Relaxed structures: amorphous Ge22Se66S12

A learned potential made each cell by melting and quenching, and DFT then relaxed it at 0 K.

A cell of the glass, with its volume free (22 Ge, 12 S and 66 Se atoms), relaxed in r2SCAN+rVV10:
100
Lattice="14.3505 0 0 0 14.3505 0 0 0 14.3505" pbc="T T T"
Ge 7.37 12.39 0.109
Se 5.041 12.82 0.302
Se 4.744 9.171 0.391
S 8.857 3.333 0.787
Ge 6.77 4.158 0.823
Se 1.969 10.872 0.862
Se 14.287 12.224 0.922
Ge 0.536 4.202 1.237
Se 0.351 6.574 1.169
Ge 8.572 1.202 1.381
Se 10.18 11.026 1.698
Se 6.425 0.856 2.315
Se 8.028 11.797 2.323
S 13.171 3.414 2.487
Se 2.463 3.506 2.492
S 10.318 0.494 2.57
Se 11.722 5.036 2.62
Se 2.919 11.17 2.919
Se 6.056 4.607 3.048
Se 9.136 7.228 2.994
Se 1.748 1.373 3.161
Se 12.678 8.811 3.165
Ge 10.35 9.256 3.299
Se 7.01 8.07 3.531
Ge 6.703 2.52 3.957
Se 2.319 9.129 4.033
Se 12.897 13.756 3.956
Ge 12.771 6.607 4.12
Ge 10.17 1.254 4.691
S 0.532 6.162 4.728
S 8.717 2.971 4.796
Se 5.885 11.05 5.163
S 1.39 1.509 5.337
Se 12.892 11.814 5.261
Se 9.722 10.136 5.42
S 5.357 1.626 5.491
Se 11.917 2.67 5.456
Ge 7.5 9.323 5.469
Ge 13.568 0.985 5.632
Se 2.189 12.426 6.062
Ge 2.137 10.061 6.218
S 3.291 4.522 6.324
Se 11.841 6.516 6.324
Se 9.635 13.924 6.296
Se 6.888 4.953 6.5
Ge 5.162 3.398 6.82
Ge 14.095 5.957 6.848
Se 14.3 9.495 7.049
Ge 11.686 12.92 7.029
Se 5.475 6.848 7.095
Ge 5.133 11.14 7.414
Se 14.211 3.719 7.625
Se 7.307 8.227 7.597
Se 3.849 13.11 7.671
Se 13.343 0.092 7.832
Se 3.684 9.295 7.866
Ge 2.152 3.945 8.168
Se 1.121 7.227 8.38
Se 9.525 4.908 8.63
Se 10.915 11.496 8.765
Se 2.978 1.867 8.945
S 5.051 2.666 8.944
Se 0.28 11.002 8.881
Se 6.983 11.415 8.881
Se 11.188 8.073 9.045
Se 6.396 13.714 9.13
Se 11.467 5.843 9.657
Se 2.261 5.574 9.817
Se 7.98 5.124 10.303
Se 9.519 1.642 10.369
Se 12.927 2.78 10.471
Se 13.593 9.664 10.527
Se 11.47 13.105 10.569
Se 9.713 8.922 10.78
Se 5.83 7.893 11.215
Se 7.863 2.868 11.3
S 4.038 11.005 11.371
Se 0.595 13.503 11.43
Se 6.151 14.203 11.407
Se 14.106 6.493 11.744
Se 11.419 1.574 11.831
Se 4.958 4.242 11.979
Ge 13.615 4.21 12.249
Se 0.641 9.741 12.411
Ge 4.333 12.972 12.358
Se 9.87 7.497 12.556
Ge 5.529 9.818 12.565
Se 11.64 11.955 12.579
Se 7.721 10.739 12.8
Se 2.348 14.234 12.796
Ge 5.332 6.363 12.97
Ge 14.008 11.857 12.953
Se 1.001 3.169 13.49
S 11.914 4.613 13.645
Ge 12.965 6.596 13.835
Se 8.696 14.252 13.754
Se 5.018 3.02 14.003
Se 3.483 7.279 14.144
Se 11.402 8.335 14.177
S 7.121 6.184 14.304

A cell of the glass, with its volume free (22 Ge, 12 S and 66 Se atoms), relaxed in r2SCAN+rVV10:
100
Lattice="14.6081 0 0 0 14.6081 0 0 0 14.6081" pbc="T T T"
Ge 6.824 6.375 0.233
S 7.257 4.176 0.331
Ge 13.983 8.247 0.491
Se 1.652 8.961 0.461
S 10.648 13.949 0.542
Se 2.951 0.956 0.6
Ge 12.643 0.226 1.09
Se 4.704 6.84 1.247
Se 8.507 7.789 1.154
Se 5.069 0.957 1.534
S 7.04 12.53 1.699
Ge 10.486 2.8 1.847
Ge 5.302 11.106 1.824
Se 13.909 12.969 1.86
Se 3.197 12.175 2.308
Ge 7.01 3.663 2.471
Se 10.725 5.025 2.57
S 12.302 1.753 2.673
Se 13.315 7.743 2.743
Se 8.541 1.854 2.824
Se 10.076 10.336 2.855
Se 4.958 2.712 3.119
Ge 7.924 11.256 3.311
Se 13.883 9.909 3.373
Se 6.114 9.711 3.557
Se 7.171 5.521 3.961
Se 1.891 5.537 4.169
Se 1.445 9.464 4.391
Ge 9.413 5.046 4.538
Se 2.502 11.512 4.454
Se 1.436 2.222 4.88
Ge 10.541 11.417 4.923
Se 12.356 12.978 4.872
Se 8.464 12.522 5.233
Se 0.683 0.043 5.379
Se 12.987 4.231 5.399
Se 3.332 6.966 5.377
S 10.151 6.971 5.39
Se 11.201 0.308 5.571
Se 4.471 14.569 5.679
Se 6.603 0.898 5.856
Ge 0.239 5.589 5.881
S 9.686 3.371 6.032
S 13.733 7.516 6.344
Ge 3.222 1.866 6.422
Ge 11.982 6.138 6.386
Se 10.856 9.804 6.648
Se 4.82 3.588 6.658
Se 4.536 9.581 7.002
Ge 3.432 5.436 7.214
Ge 0.331 0.359 7.724
Se 7.609 7.572 7.71
Se 11.412 0.359 7.871
Se 1.244 4.899 7.901
Se 7.355 0.18 7.979
Ge 9.483 4.401 8.05
Se 7.284 5.284 8.249
Se 13.194 1.832 8.322
S 11.383 11.156 8.33
S 14.422 12.901 8.4
Se 2.295 1.383 8.579
Se 11.35 5.723 8.648
Ge 5.482 8.119 8.601
Ge 3.49 10.274 9.031
Se 3.481 12.623 9.045
S 4.201 6.36 9.085
Se 9.651 12.152 9.09
Se 1.281 9.407 9.241
Se 7.203 2.013 9.445
Se 9.403 2.75 9.763
Se 9.809 8.6 10.019
Ge 1.324 12.712 10.032
Se 8.446 10.413 10.379
Se 5.04 9.346 10.595
Se 11.746 9.17 11.242
Se 0.894 10.681 11.187
Se 11.16 0.241 11.456
Se 1.469 14.547 11.499
Se 5.786 12.884 11.71
Se 12.359 12.924 11.968
Se 4.972 5.188 12.323
Se 6.671 6.816 12.515
S 7.766 13.214 12.489
Ge 14.295 13.943 12.942
Se 2.228 7.895 13.062
Se 7.743 0.725 13.271
Se 2.944 2.445 13.406
Ge 11.086 8.662 13.444
Ge 10.086 0.769 13.544
Se 13.687 6.471 13.547
Se 4.294 12.258 13.475
Se 8.805 9.244 13.911
Se 13.768 1.375 13.98
Ge 3.477 6.049 13.95
Se 10.53 3.024 14.098
Se 11.379 6.391 14.089
Se 1.817 4.349 14.182
Se 4.958 10.134 14.273
S 12.627 9.936 14.478
Se 0.717 12.584 14.579

A cell of the glass, with its volume free (22 Ge, 12 S and 66 Se atoms), relaxed in r2SCAN+rVV10:
100
Lattice="14.467 0 0 0 14.467 0 0 0 14.467" pbc="T T T"
Se 1.701 3.18 0.14
Ge 10.594 9.708 0.193
Ge 14.098 8.704 0.595
Se 3.471 12.716 0.656
Ge 7.827 1.26 1.035
Se 8.098 3.628 0.984
S 14.392 6.558 1.223
Se 8.494 10.051 1.235
S 1.416 9.822 1.379
S 5.746 0.521 1.452
Ge 3.851 7.018 1.805
Se 12.204 9.346 1.899
S 5.161 8.82 2.149
Se 10.485 13.311 2.093
Se 5.054 5.037 2.448
Se 0.01 13.832 2.638
Se 11.871 3.632 2.725
Se 9.377 0.751 2.791
Ge 9.172 11.488 3.015
Se 10.022 7.012 3.216
Se 2.226 7.413 3.48
Se 5.353 0.704 3.617
Se 3.418 2.055 3.622
Se 7.943 6.133 3.919
Se 0.089 1.318 3.961
Se 7.214 12.352 4.033
Se 13.17 12.383 3.971
Ge 4.072 8.806 4.117
Se 12.339 1.935 4.304
Ge 11.483 5.411 4.252
Se 4.042 4.173 4.381
Se 10.155 10.061 4.672
Se 14.26 10.471 4.724
Se 13.357 6.819 4.799
Se 3.579 11.005 4.887
S 0.406 5.406 5.503
Se 5.037 7.655 5.943
Ge 8.495 5.743 6.195
Se 10.408 11.814 6.214
Se 10.542 4.539 6.251
Ge 8.113 12.379 6.255
Se 4.295 13.889 6.667
Ge 2.675 10.177 6.926
Se 2.915 7.786 6.971
Se 0.369 10.801 6.99
S 8.001 14.447 7.092
Se 0.851 1.399 7.184
Se 7.138 4.081 7.207
S 8.33 7.691 7.326
Se 6.814 10.829 7.472
Se 14.367 4.864 7.604
Se 11.635 7.896 7.823
Se 4.437 1.407 7.88
Se 12.023 14.238 7.918
Se 13.224 1.766 8.18
Ge 5.216 12.371 8.297
Ge 13.625 6.876 8.62
Se 5.791 5.353 8.66
Ge 2.336 1.35 9.03
Se 3.502 10.924 9.027
Ge 7.526 6.878 9.266
Ge 8.132 14.09 9.319
Se 0.723 8.488 9.406
Se 8.88 1.811 9.79
Ge 10.899 7.116 9.944
Se 9.562 12.37 10.089
Ge 11.776 13.305 10.093
S 9.195 5.696 10.181
Se 13.199 11.361 10.195
Se 2.501 3.357 10.298
Se 6.029 13.436 10.25
Se 1.758 14.02 10.44
Se 6.793 8.836 10.465
Se 12.766 5.8 10.581
Se 3.755 6.859 10.704
Se 1.452 6.826 10.957
Se 10.536 9.045 11.244
Se 12.089 2.4 11.349
Se 3.99 2.329 11.809
Se 12.621 0.182 11.868
Se 6.972 3.965 11.99
Ge 8.551 2.186 12.111
Se 3.015 10.135 12.232
Ge 2.627 0.488 12.458
Ge 13.249 11.006 12.544
Ge 4.16 8.091 12.698
Se 6.56 8.131 12.703
S 13.774 8.85 12.864
Se 10.595 3.084 13.012
Se 0.571 4.423 12.981
Se 10.051 7.864 13.236
S 4.19 13.477 13.197
Se 7.994 0.232 13.338
Se 11.156 11.677 13.467
S 0.313 12.384 13.459
Ge 2.021 11.101 14.15
Se 0.98 1.01 14.151
Se 6.131 3.947 14.195
Se 13.279 5.402 14.198
S 3.244 6.664 14.164

A cell of the glass, with its volume free (22 Ge, 12 S and 66 Se atoms), relaxed in r2SCAN+rVV10:
100
Lattice="14.5663 0 0 0 14.5663 0 0 0 14.5663" pbc="T T T"
Se 14.165 11.422 0.428
S 0.559 2.824 0.593
Se 2.126 5.973 0.996
Se 7.153 12.141 1.21
Ge 8.561 1.062 1.337
Se 9.113 3.365 1.366
Se 6.92 8.56 1.748
Se 10.5 10.388 1.698
Se 10.468 14.284 1.851
Se 4.166 5.531 2.033
Se 3.129 9.333 2.106
Se 13.709 2.229 2.188
Ge 9.246 12.309 2.333
Ge 4.84 7.771 2.545
Se 11.654 5.445 2.821
Se 13.668 11.426 2.786
Se 6.905 0.805 3.032
Se 8.419 7.229 3.057
Se 13.627 4.276 3.329
Se 1.046 12.638 3.439
Se 3.406 14.523 3.438
Ge 8.596 3.583 3.691
Se 4.826 12.736 3.765
Se 6.366 4.3 4.238
Se 8.521 1.387 4.623
Se 2.542 3.178 4.638
Se 10.241 5.063 4.665
Se 9.109 12.11 4.698
Ge 6.965 6.519 4.814
Se 7.448 10.397 4.811
Se 14.301 7.37 4.94
Se 5.073 7.931 4.924
Se 0.012 14.192 4.88
Se 3.8 1.374 5.418
Se 3.828 11.475 5.536
Se 1.584 6.135 5.668
Se 13.046 10.905 5.97
Ge 0.944 3.858 6.332
Se 13.144 3.55 6.477
Ge 5.994 11.284 6.524
Ge 14.082 8.894 6.76
Se 8.052 6.613 6.933
Se 1.017 13.825 6.94
Se 7.046 13.376 6.981
S 11.628 13.609 7.205
Se 10.362 0.849 7.272
Se 4.4 5.331 7.363
S 7.109 2.964 7.627
Se 1.53 9.845 7.636
Ge 0.042 11.739 7.566
Se 9.85 10.307 7.779
Se 10.745 8.111 7.933
Se 5.419 9.37 7.914
Se 3.994 3.057 7.963
Ge 6.637 5.121 8.087
Se 1.723 3.201 8.496
Se 12.955 8.085 8.684
Se 13.171 3.338 8.876
Se 5.879 14.214 8.879
Ge 11.284 1.876 9.189
Ge 11.639 12.863 9.348
Ge 7.728 2.439 9.722
Se 13.731 11.824 9.774
Se 6.623 9.205 9.924
Se 9.824 11.362 9.86
Se 9.812 3.518 10.006
S 7.611 0.23 10.107
Se 3.344 7.33 10.288
Se 6.97 5.545 10.424
Se 3.351 11.174 10.715
Se 11.5 0.169 10.8
S 0.377 5.961 10.859
S 6.347 3.527 11.111
Se 11.358 6.414 11.128
Ge 4.552 9.16 11.158
Se 1.34 1.785 11.797
Se 4.582 0.275 11.974
Se 6.792 11.983 12.004
Ge 13.225 5.38 12.157
Ge 1.919 6.971 12.158
Se 12.438 3.139 12.291
Ge 4.471 12.476 12.346
S 11.996 9.695 12.925
Ge 11.426 7.555 13.185
Se 8.403 9.161 13.158
S 10.034 12.619 13.153
S 4.976 8.718 13.343
Se 1.186 8.944 13.301
Se 3.058 1.29 13.379
Ge 14.15 1.92 13.356
S 2.454 5.253 13.524
S 7.802 0.762 13.809
Ge 7.916 13.097 13.754
Ge 10.189 10.543 13.916
S 13.151 0.038 13.969
Se 13.188 6.396 14.303
Se 9.354 7.324 14.293
Ge 3.218 9.683 14.313
Se 0.498 13.417 14.334
Se 3.562 12.058 14.491

A cell of the glass, with its volume free (22 Ge, 12 S and 66 Se atoms), relaxed in r2SCAN+rVV10:
100
Lattice="14.4443 0 0 0 14.4443 0 0 0 14.4443" pbc="T T T"
Ge 7.842 6.999 0.31
Se 13.522 6.869 0.718
S 6.997 0.531 0.991
Se 13.237 10.382 1.015
Se 14.084 4.625 1.074
S 6.945 8.946 1.092
S 13.355 0.154 1.212
Se 3.543 0.35 1.173
Se 7.124 4.973 1.342
Ge 11.284 6.703 1.537
Ge 0.778 11.603 1.587
Ge 11.305 13.827 1.802
Se 4.235 7.213 2.134
Se 10.94 4.515 2.359
Ge 5.481 14.181 2.436
Se 2.703 5.453 2.746
S 5.683 11.976 2.668
Se 0.214 13.618 2.687
Se 10.255 1.203 2.911
Ge 8.752 5.135 3.041
Se 1.667 8.446 3.175
Se 11.324 11.947 3.258
S 8.673 7.376 3.389
Se 2.095 10.713 3.365
Se 10.793 8.015 3.484
Se 1.369 1.826 4.117
Se 8.58 0.137 4.195
Se 13.938 8.362 4.34
Se 5.118 0.768 4.548
Se 3.51 4.716 4.798
Ge 6.226 11.646 4.804
Se 8.106 3.849 4.919
Ge 9.78 12.651 4.895
Se 14.034 2.923 5.091
S 14.22 6.342 5.127
Se 8.366 10.752 5.185
Se 12.647 1.042 5.478
Se 4.877 9.828 5.52
Se 2.026 0.345 5.87
Se 14.15 11.887 5.865
Se 6.174 13.712 6.028
Se 3.451 6.417 6.425
Se 11.189 5.219 6.493
Se 8.907 5.438 6.469
Ge 14.29 14.149 6.608
Se 11.444 9.172 6.837
Ge 1.109 6.731 6.919
Se 10.671 13.132 7.065
Ge 12.265 11.38 7.16
Se 0.683 8.968 7.504
Ge 4.756 10.316 7.854
Se 9.963 2.085 7.991
Se 2.958 11.851 7.997
S 0.044 5.305 8.311
Se 11.549 3.709 8.359
Se 6.32 3.829 8.613
Se 9.989 9.309 8.696
Se 0.256 2.186 8.797
Se 4.205 8.267 8.94
Se 6.721 11.157 8.954
Se 14.146 14.336 8.995
Se 3.955 0.893 9.141
S 13.113 11.328 9.231
Se 6.753 6.029 9.438
Ge 8.223 2.698 9.531
Ge 2.001 8.975 9.46
Se 9.04 5.869 9.921
Se 7.601 0.467 10.025
Ge 2.174 2.075 10.182
Se 2.275 11.239 10.186
Ge 11.324 10.537 10.273
Ge 0.81 5.441 10.405
Se 7.106 9.412 10.459
Se 2.844 4.297 10.706
Se 9.858 12.287 10.89
Ge 5.456 0.805 10.972
Se 1.331 7.594 11.275
Se 9.019 4.006 11.352
Se 13.237 4.811 11.526
Se 11.322 1.211 11.673
Se 1.623 0.774 12.126
Se 12.048 9.143 12.061
Se 5.625 10.039 12.209
S 13.424 12.761 12.392
Ge 11.285 13.39 12.444
S 5.213 13.534 12.407
Se 5.383 2.56 12.583
S 6.965 6.796 12.687
Se 1.409 10.115 12.944
Ge 13.517 10.654 13.109
Se 4.993 5.935 13.167
Ge 13.708 3.491 13.429
Se 11.609 2.348 13.717
Se 1.397 2.495 13.679
Se 7.179 10.419 13.919
Ge 5.277 0.66 13.997
Se 2.108 12.061 14.087
S 10.004 7.198 14.211
Se 3.643 7.467 14.333
Se 10.065 12.966 14.403

A cell of the glass, with its volume free (22 Ge, 12 S and 66 Se atoms), relaxed in r2SCAN+rVV10:
100
Lattice="14.4331 0 0 0 14.4331 0 0 0 14.4331" pbc="T T T"
Se 12.268 0.795 0.033
Ge 9.925 0.718 0.066
Se 12.055 11.615 0.514
Ge 10.151 10.204 0.692
Se 13.921 7.711 0.774
Se 2.735 5.021 0.945
Ge 13.521 5.371 1.062
Se 10.107 7.869 1.141
Ge 2.669 11.248 1.504
Se 5.966 12.556 1.604
Se 2.881 13.625 1.62
Se 0.558 14.036 1.668
Se 0.876 3.999 1.91
Se 4.902 10.512 2.056
Se 9.747 0.231 2.382
Se 3.382 6.835 2.36
Ge 10.949 12.554 2.385
S 9.255 11.111 2.52
Se 11.284 2.92 2.659
Se 11.595 5.332 2.652
Se 5.651 6.43 2.795
Se 0.926 10.502 2.974
Se 5.925 1.462 3.353
Ge 0.104 12.665 3.57
Ge 6.246 13.561 3.8
Se 0.335 7.22 4.24
Se 12.279 12.676 4.329
S 14.24 1.829 4.407
Se 9.759 2.739 4.551
Ge 12.662 6.505 4.633
Se 11.073 8.323 4.627
Se 3.608 9.229 4.685
S 8.167 13.148 4.901
Se 1.908 2.285 5.041
Se 5.865 6.011 5.09
Se 6.683 2.44 5.301
Se 7.483 9.563 5.254
S 4.885 12.566 5.272
Se 1.401 4.622 5.415
Se 9.768 4.858 5.48
Se 1.392 13.194 5.523
Ge 5.53 8.298 5.717
S 12.283 9.596 6.026
Ge 6.818 11.729 6.02
Se 13.197 1.722 6.338
Se 11.961 5.004 6.388
Se 4.542 2.084 6.458
Se 2.561 8.08 6.568
Ge 14.341 14.179 7.087
Se 0.513 4.619 7.575
Se 13.004 8.291 7.618
S 12.952 12.507 7.661
Se 4.583 8.363 7.885
Se 9.326 10.892 8.011
Se 9.34 7.403 8.06
Se 7.147 11.851 8.341
Se 4.776 3.242 8.439
Se 1.989 11.309 8.537
Se 1.196 0.698 8.838
Se 8.687 5.289 8.877
Se 1.806 6.311 8.871
Se 11.437 1.222 9.025
Se 4.79 13.727 9.029
Se 11.247 8.182 9.207
Ge 11.85 13.316 9.398
Ge 2.522 13.332 9.614
Ge 5.301 1.418 9.933
Se 10.214 11.727 9.993
Se 12.82 4.999 10.228
Se 2.638 9.728 10.212
Se 7.662 1.376 10.291
Se 6.991 8.45 10.432
Ge 0.226 6.469 10.663
Se 4.337 5.758 10.868
Ge 7.805 6.236 10.866
S 11.095 1.806 11.133
Se 13.113 13.04 11.388
Se 14.155 8.668 11.498
Se 6.218 4.763 11.841
S 2.331 13.157 11.843
Se 4.221 1.919 12
Se 0.395 1.98 12.11
Ge 3.075 11.084 12.143
Ge 12.809 0.779 12.175
Ge 13.759 4.078 12.204
S 9.571 6.41 12.233
Se 3.594 7.452 12.393
Ge 5.654 8.68 12.378
S 1.057 5.432 12.485
Ge 7.582 0.93 12.606
Se 5.424 11.049 12.553
Se 9.061 10.188 13.016
Se 12.669 8.059 13.22
S 8.923 13.647 13.194
Se 5.378 0.311 13.256
Ge 8.747 7.925 13.633
Se 8.653 2.623 13.933
Se 12.116 4.372 13.872
Se 1.821 10.197 13.955
S 6.597 7.678 14.159
